Relaxed structures: amorphous SiO2/HfO2 with an oxide layer of 50% Be and 50% Sc

Each slab has the added oxide between SiO2 below and HfO2 above. Learned potentials melted, quenched and relaxed it. DFT then relaxed only its middle, for up to 12 steps.

A slab (Be4Hf24O106Sc4Si24), relaxed in r2SCAN:
162
Lattice="10.5 0 0 0 10.5 0 0 0 28" pbc="T T F"
O 4.651 5.591 5.224
O 7.371 4.934 5.252
O 6.246 7.569 5.439
O 1.428 1.684 5.5
O 9.384 2.866 5.494
O 2.756 3.813 5.46
Si 6.162 5.963 5.741
O 9.777 0.232 5.764
O 4.251 1.66 5.926
Si 3.29 5.213 6.043
Si 10.389 1.69 6.068
Si 2.782 2.344 6.148
O 6.855 2.518 6.104
Si 8.045 3.649 6.081
O 2.093 6.323 6.055
O 6.211 10.37 6.065
O 8.3 8.687 6.212
O 0.492 8.458 6.402
Si 6.706 8.83 6.385
Si 5.757 1.38 6.539
Si 9.676 9.382 6.648
Si 1.117 7.121 7.094
O 6.214 5.723 7.347
O 8.59 4.231 7.521
O 3.717 4.89 7.573
O 10.267 6.33 7.58
O 10.495 1.789 7.7
O 2.528 2.356 7.767
O 6.161 8.542 7.882
O 5.701 1.542 8.152
O 9.468 9.701 8.218
Si 9.78 4.975 8.346
O 0.676 4.146 8.384
Si 5.046 5.304 8.379
O 2.06 7.514 8.365
Si 1.121 2.605 8.541
O 5.407 3.986 9.231
O 4.788 6.632 9.238
Si 5.896 7.823 9.3
Si 5.392 2.379 9.491
Si 9.928 9.778 9.755
O 9.31 5.22 9.85
Si 1.788 7.947 9.946
O 1.009 9.385 9.906
O 1.147 2.357 10.12
O 7.155 7.11 10.053
O 4.043 1.891 10.258
O 5.3 8.888 10.338
O 9.455 0.637 10.505
O 6.598 2.043 10.505
O 9.162 8.581 10.46
O 0.869 6.767 10.557
O 3 8.067 11.044
Si 10.243 5.751 11.067
Si 8.114 7.675 11.216
Si 1.074 2.987 11.624
O 0.492 4.501 11.75
Si 4.49 8.351 11.659
Si 3.569 1.651 11.807
O 2.64 0.351 12.041
O 9.121 6.561 11.956
Si 9.365 0.954 12.117
Si 6.512 2.29 12.097
O 2.596 2.934 12.185
O 6.354 3.835 12.445
O 0.038 2.055 12.453
O 5.215 7.123 12.516
O 7.491 8.485 12.465
O 7.912 1.562 12.599
O 5.037 1.607 12.66
O 4.903 9.476 12.761
O 9.872 10.126 12.886
Be 6.108 8.434 13.351
Sc 5.923 5.378 13.575
Hf 1.525 10.146 13.618
O 0.682 8.181 13.816
Sc 9.149 8.281 13.816
O 7.74 6.654 14.303
Hf 4.696 0.009 14.579
O 2.986 1.044 14.572
O 4.326 4.928 14.608
O 2.997 8.993 14.591
O 7.448 4.267 14.806
O 6.08 8.852 14.887
O 6.585 0.857 15.024
O 0.578 0.54 15.133
O 10.048 5.51 15.138
Sc 1.921 7.424 15.113
Si 8.437 5.536 15.232
O 8.888 9.107 15.561
Be 1.917 1.331 15.677
Hf 7.332 2.55 15.817
O 5.28 2.743 16.303
O 1.896 2.908 16.297
O 9.24 3.159 16.422
Hf 3.872 4.259 16.389
Hf 7.136 9.743 16.403
Sc 0.361 4.293 16.622
O 2.163 5.764 16.569
O 1.086 8.264 16.743
O 4.854 0.03 16.775
O 8.525 0.859 16.774
O 8.123 5.744 16.837
Hf 10.441 10.022 16.862
O 2.048 0.372 17.062
O 5.372 5.466 17.106
Be 6.856 4.941 17.642
Be 3.499 10.031 17.596
O 6.738 8.223 17.708
O 7.13 3.293 17.861
O 3.546 8.406 17.947
O 9.32 8.884 18.081
Hf 5.226 1.725 18.191
Hf 1.879 7.044 18.224
Hf 1.912 2.026 18.315
Hf 8.975 2.186 18.296
O 3.626 3.117 18.266
Hf 5.153 7.098 18.323
Hf 8.642 7.125 18.327
O 0.253 3.285 18.446
O 0.002 0.733 18.638
O 10.499 6.184 18.605
O 6.916 0.759 18.755
O 3.591 0.593 18.866
O 6.951 5.928 18.91
O 3.464 5.97 18.853
O 1.747 1.887 20.435
O 5.242 1.885 20.429
O 8.751 1.888 20.427
O 1.748 7.135 20.432
O 5.245 7.136 20.432
O 8.748 7.139 20.429
O 1.746 4.613 20.625
O 5.243 4.614 20.621
O 8.745 4.616 20.622
O 1.748 9.862 20.623
O 5.244 9.864 20.628
O 8.748 9.868 20.623
Hf 3.495 0.483 20.921
Hf 6.995 0.482 20.915
Hf 10.499 0.484 20.916
Hf 3.494 5.734 20.917
Hf 6.994 5.733 20.915
Hf 10.495 5.733 20.915
Hf 1.745 3.149 22.017
Hf 5.244 3.148 22.011
Hf 8.745 3.147 22.01
Hf 1.746 8.398 22.015
Hf 5.245 8.397 22.016
Hf 8.747 8.4 22.012
O 3.497 1.859 22.39
O 6.996 1.858 22.38
O 10.496 1.859 22.387
O 3.495 4.301 22.443
O 6.992 4.298 22.436
O 10.493 4.299 22.441
O 3.495 7.108 22.387
O 6.997 7.109 22.384
O 10.496 7.11 22.383
O 3.494 9.55 22.447
O 6.996 9.549 22.44
O 10.496 9.551 22.441

A slab (Be4Hf24O106Sc4Si24), relaxed in r2SCAN:
162
Lattice="10.5 0 0 0 10.5 0 0 0 28" pbc="T T F"
O 0.847 8.879 5.022
O 0.932 1.259 5.238
O 0.265 6.257 5.349
O 2.784 7.264 5.364
Si 1.23 7.497 5.792
O 1.045 3.868 5.943
Si 0.783 10.255 5.873
O 8.918 4.305 6.011
O 5.348 8.243 5.974
O 4.71 5.647 6.102
Si 4.135 7.156 6.221
Si 10.377 4.962 6.256
Si 1.398 2.364 6.367
O 9.794 10.191 6.47
O 8.168 1.87 6.593
O 2.973 2.084 6.668
O 4.761 0.127 6.759
O 6.418 3.913 6.789
O 2.071 10.156 6.891
Si 7.937 3.423 6.966
Si 5.804 9.42 7.043
O 7.31 9.97 6.974
Si 8.584 0.428 7.217
Si 3.33 0.616 7.298
Si 5.347 4.935 7.418
O 1.03 7.616 7.422
O 0.608 2.029 7.748
O 10.328 5.417 7.818
O 3.703 7.353 7.78
O 4.253 4.157 8.327
O 5.888 6.121 8.44
O 8.192 3.64 8.54
O 5.713 8.797 8.546
Si 0.256 6.779 8.587
O 9.165 0.664 8.738
Si 4.938 7.411 8.837
O 3.46 0.611 8.905
O 9.489 7.593 9.225
Si 0.703 2.39 9.355
O 1.423 3.851 9.398
O 1.178 6.452 9.859
Si 8.362 3.099 10.045
Si 4.264 4.047 9.979
Be 8.405 0.685 10.071
O 9.887 2.598 10.232
O 1.571 1.41 10.307
Si 3.173 1.168 10.367
O 7.463 1.84 10.427
O 4.669 7.331 10.402
O 4 2.567 10.508
Si 1.619 5.027 10.475
O 5.571 4.724 10.699
O 3.202 5.068 10.665
Sc 8.655 8.023 10.826
O 8.304 4.37 11.04
Si 5.389 6.225 11.343
O 7.057 6.695 11.34
O 8.466 10.032 11.285
O 3.645 0.177 11.518
O 0.888 4.821 11.896
Si 8.001 5.513 12.067
O 9.37 6.496 12.175
O 4.821 6.332 12.782
Si 7.888 10.326 12.824
Si 0.207 5.768 13.013
O 6.403 9.739 13.008
Sc 4.477 0.073 13.217
O 1.168 6.978 13.44
O 8.007 1.302 13.503
O 7.398 5.095 13.459
O 5.477 1.827 13.728
O 8.872 9.394 13.83
O 0.64 0.433 14.053
O 3.06 1.643 14.108
O 10.017 4.9 14.16
Be 5.06 6.776 14.167
Be 4.223 2.626 14.258
Be 10.339 9.728 14.401
O 2.981 9.695 14.491
Si 6.847 1.676 14.602
Si 2.053 0.585 14.805
O 6.288 7.368 14.871
Hf 2.157 7.754 14.971
O 4.493 3.808 15.1
Hf 8.282 4.907 15.235
O 3.922 6.952 15.159
Hf 7.666 8.591 15.416
O 7.187 3.013 15.475
O 6.553 0.382 15.608
O 8.801 6.909 15.619
O 0.437 8.908 15.6
O 1.823 0.797 16.431
O 1.549 6.579 16.416
O 6.772 5.365 16.667
Hf 5.356 3.731 16.784
Sc 5.155 7.082 16.846
O 9.486 4.773 16.986
O 6.426 8.719 17.049
O 9.339 1.492 17.12
O 4.441 1.823 17.136
Hf 10.267 7.128 17.136
O 3.856 8.884 17.117
O 8.934 8.992 17.078
O 4.24 5.292 17.347
Hf 5.252 10.44 17.285
Hf 0.026 10.41 17.437
O 1.376 3.299 17.942
Si 0.017 4.175 18.11
O 0.799 8.509 18.18
Hf 2.76 1.786 18.436
O 6.848 3.408 18.421
O 6.709 0.277 18.563
Hf 8.093 1.748 18.626
Hf 2.735 5.255 18.644
O 0.705 5.593 18.559
Hf 7.54 5.43 18.654
Sc 7.709 8.773 18.72
Hf 2.636 8.946 18.733
O 6.343 6.909 18.811
O 1.458 0.298 18.86
O 8.973 6.941 18.879
O 3.985 0.077 19.068
O 3.45 7.073 19.134
O 3.715 3.51 19.156
O 9.441 3.519 19.154
O 9.226 10.493 19.19
O 2.72 1.789 20.79
O 7.967 1.787 20.787
O 2.715 5.281 20.792
O 7.964 5.281 20.794
O 2.718 8.78 20.793
O 7.966 8.778 20.792
O 5.244 1.782 20.982
O 10.492 1.783 20.987
O 5.241 5.281 20.989
O 10.49 5.282 20.995
O 5.242 8.781 20.987
O 10.492 8.78 20.99
Hf 4.13 0.032 21.276
Hf 9.38 0.032 21.274
Hf 4.126 3.531 21.275
Hf 9.377 3.532 21.279
Hf 4.127 7.029 21.276
Hf 9.377 7.031 21.282
Hf 1.464 1.782 22.374
Hf 6.714 1.782 22.371
Hf 1.463 5.28 22.379
Hf 6.712 5.28 22.377
Hf 1.463 8.78 22.377
Hf 6.712 8.78 22.375
O 2.758 0.034 22.746
O 8.006 0.034 22.741
O 2.755 3.531 22.748
O 2.755 7.031 22.747
O 0.317 0.033 22.8
O 5.567 0.033 22.8
O 0.315 3.53 22.806
O 5.565 3.53 22.8
O 8.006 3.53 22.751
O 0.315 7.033 22.81
O 5.564 7.032 22.803
O 8.005 7.031 22.752
